Relaxed surfaces of RuRhAs2 (Pmn21)

Miller indices refer to the conventional cell with roughly a = 3.5 Å, b = 5.7 Å, c = 6.2 Å. A slab's termination, or an adsorbate's site, needn't be the most stable one. Unless it was free, the lattice is the bulk crystal's, which may come from another functional.

A (101) slab (12 As, 6 Rh and 6 Ru atoms), relaxed in RPBE with the first 8 atoms held:
24
Lattice="5.642 0 0 0 7.2107 0 0 0 22.81" pbc="T T F"
As 2.501 3.074 10.354
As 3.141 6.679 10.354
Ru 1.433 1.007 11.254
Ru 4.209 4.612 11.254
Rh 4.246 1.536 11.563
Rh 1.396 5.141 11.563
As 0.303 3.062 12.457
As 5.339 6.667 12.457
As 3.175 1.188 7.296
As 2.467 4.793 7.296
Ru 1.42 2.676 8.311
Ru 4.222 6.282 8.311
Rh 4.174 3.294 8.437
Rh 1.468 6.899 8.437
As 5.29 1.195 9.21
As 0.352 4.801 9.21
As 2.485 1.368 13.58
As 3.157 4.974 13.58
Ru 4.352 2.852 14.291
Ru 1.29 6.457 14.291
Rh 1.463 3.475 14.52
Rh 4.179 7.08 14.52
As 0.315 1.347 15.487
As 5.327 4.953 15.487

A (101) slab (12 As, 6 Rh and 6 Ru atoms), relaxed in RPBE with the first 14 atoms held:
24
Lattice="5.642 0 0 0 7.2107 0 0 0 22.81" pbc="T T F"
As 3.175 1.188 6.046
As 2.467 4.793 6.046
Ru 1.42 2.676 7.061
Ru 4.222 6.282 7.061
Rh 4.174 3.294 7.187
Rh 1.468 6.899 7.187
As 5.29 1.195 7.96
As 0.352 4.801 7.96
As 2.501 3.074 9.104
As 3.141 6.679 9.104
Ru 1.433 1.007 10.004
Ru 4.209 4.612 10.004
Rh 4.246 1.536 10.313
Rh 1.396 5.141 10.313
As 0.3 3.076 11.094
As 5.342 6.681 11.094
As 2.483 1.447 12.311
As 3.159 5.052 12.311
Ru 4.352 2.943 12.957
Ru 1.29 6.548 12.957
Rh 1.449 3.549 13.18
Rh 4.193 7.155 13.18
As 0.303 1.437 14.171
As 5.339 5.042 14.171

A (101) slab with H added as an adsorbate (12 As, 1 H, 6 Rh and 6 Ru atoms), relaxed in RPBE with the first 14 atoms held:
25
Lattice="5.642 0 0 0 7.2107 0 0 0 22.81" pbc="T T F"
As 0.315 1.347 6.073
As 5.327 4.953 6.073
Rh 1.463 3.475 7.04
Rh 4.179 7.08 7.04
Ru 4.352 2.852 7.269
Ru 1.29 6.457 7.269
As 2.485 1.368 7.98
As 3.157 4.974 7.98
As 0.303 3.062 9.104
As 5.339 6.667 9.104
Rh 4.246 1.536 9.997
Rh 1.396 5.141 9.997
Ru 1.433 1.007 10.306
Ru 4.209 4.612 10.306
As 2.579 3.049 11.137
As 3.098 6.659 11.148
As 5.28 1.139 12.29
As 0.338 4.715 12.29
Rh 4.19 3.22 13.096
Ru 1.44 2.601 13.153
Rh 1.396 6.784 13.154
Ru 4.2 6.224 13.267
As 2.486 4.678 14.247
As 3.137 1.142 14.255
H 0.042 6.644 14.273

A (101) slab with H added as an adsorbate (12 As, 1 H, 6 Rh and 6 Ru atoms), relaxed in RPBE with the first 14 atoms held:
25
Lattice="5.642 0 0 0 7.2107 0 0 0 22.81" pbc="T T F"
As 3.175 1.188 6.046
As 2.467 4.793 6.046
Ru 1.42 2.676 7.061
Ru 4.222 6.282 7.061
Rh 4.174 3.294 7.187
Rh 1.468 6.899 7.187
As 5.29 1.195 7.96
As 0.352 4.801 7.96
As 2.501 3.074 9.104
As 3.141 6.679 9.104
Ru 1.433 1.007 10.004
Ru 4.209 4.612 10.004
Rh 4.246 1.536 10.313
Rh 1.396 5.141 10.313
As 0.296 3.075 11.089
As 5.323 6.686 11.086
As 2.51 1.434 12.307
As 3.197 5.029 12.309
Ru 4.359 2.92 12.953
Ru 1.416 6.561 12.995
Rh 1.447 3.541 13.17
Rh 4.274 7.137 13.222
As 0.313 1.478 14.236
As 5.317 5.006 14.18
H 1.792 6.523 14.566

A (101) slab with H added as an adsorbate (12 As, 1 H, 6 Rh and 6 Ru atoms), relaxed in RPBE with the first 14 atoms held:
25
Lattice="5.642 0 0 0 7.2107 0 0 0 22.81" pbc="T T F"
As 0.315 1.347 6.073
As 5.327 4.953 6.073
Rh 1.463 3.475 7.04
Rh 4.179 7.08 7.04
Ru 4.352 2.852 7.269
Ru 1.29 6.457 7.269
As 2.485 1.368 7.98
As 3.157 4.974 7.98
As 0.303 3.062 9.104
As 5.339 6.667 9.104
Rh 4.246 1.536 9.997
Rh 1.396 5.141 9.997
Ru 1.433 1.007 10.306
Ru 4.209 4.612 10.306
As 2.592 3.033 11.114
As 3.054 6.653 11.148
As 5.301 1.026 12.317
As 0.393 4.645 12.313
Ru 1.442 2.521 13.104
Rh 4.204 3.117 13.058
Rh 1.508 6.748 13.122
Ru 4.293 6.059 13.172
As 3.12 1.111 14.237
As 2.528 4.632 14.203
H 4.808 6.494 14.653

A (101) slab with CH3 added as an adsorbate (12 As, 1 C, 3 H, 6 Rh and 6 Ru atoms), relaxed in RPBE with the first 14 atoms held:
28
Lattice="5.642 0 0 0 7.2107 0 0 0 22.81" pbc="T T F"
As 0.315 1.347 6.073
As 5.327 4.953 6.073
Rh 1.463 3.475 7.04
Rh 4.179 7.08 7.04
Ru 4.352 2.852 7.269
Ru 1.29 6.457 7.269
As 2.485 1.368 7.98
As 3.157 4.974 7.98
As 0.303 3.062 9.104
As 5.339 6.667 9.104
Rh 4.246 1.536 9.997
Rh 1.396 5.141 9.997
Ru 1.433 1.007 10.306
Ru 4.209 4.612 10.306
As 2.567 3.051 11.147
As 3.078 6.648 11.151
As 5.335 1.16 12.305
As 0.346 4.777 12.314
Rh 4.2 3.241 13.102
Rh 1.444 6.844 13.135
Ru 1.432 2.673 13.198
Ru 4.203 6.274 13.198
As 3.172 1.164 14.202
As 2.469 4.756 14.211
C 3.345 1.181 16.196
H 4.403 1.064 16.452
H 2.764 0.341 16.595
H 2.964 2.137 16.571

A (101) slab with CH3 added as an adsorbate (12 As, 1 C, 3 H, 6 Rh and 6 Ru atoms), relaxed in RPBE with the first 14 atoms held:
28
Lattice="5.642 0 0 0 7.2107 0 0 0 22.81" pbc="T T F"
As 3.175 1.188 6.046
As 2.467 4.793 6.046
Ru 1.42 2.676 7.061
Ru 4.222 6.282 7.061
Rh 4.174 3.294 7.187
Rh 1.468 6.899 7.187
As 5.29 1.195 7.96
As 0.352 4.801 7.96
As 2.501 3.074 9.104
As 3.141 6.679 9.104
Ru 1.433 1.007 10.004
Ru 4.209 4.612 10.004
Rh 4.246 1.536 10.313
Rh 1.396 5.141 10.313
As 0.294 3.086 11.107
As 5.358 6.682 11.122
As 2.541 1.407 12.283
As 3.165 5.024 12.303
Ru 4.354 2.935 12.994
Ru 1.308 6.515 12.995
Rh 1.46 3.494 13.207
Rh 4.2 7.105 13.239
As 0.339 1.394 14.139
As 5.349 4.999 14.193
C 0.539 1.422 16.131
H 1.608 1.407 16.37
H 0.048 0.528 16.532
H 0.07 2.335 16.512
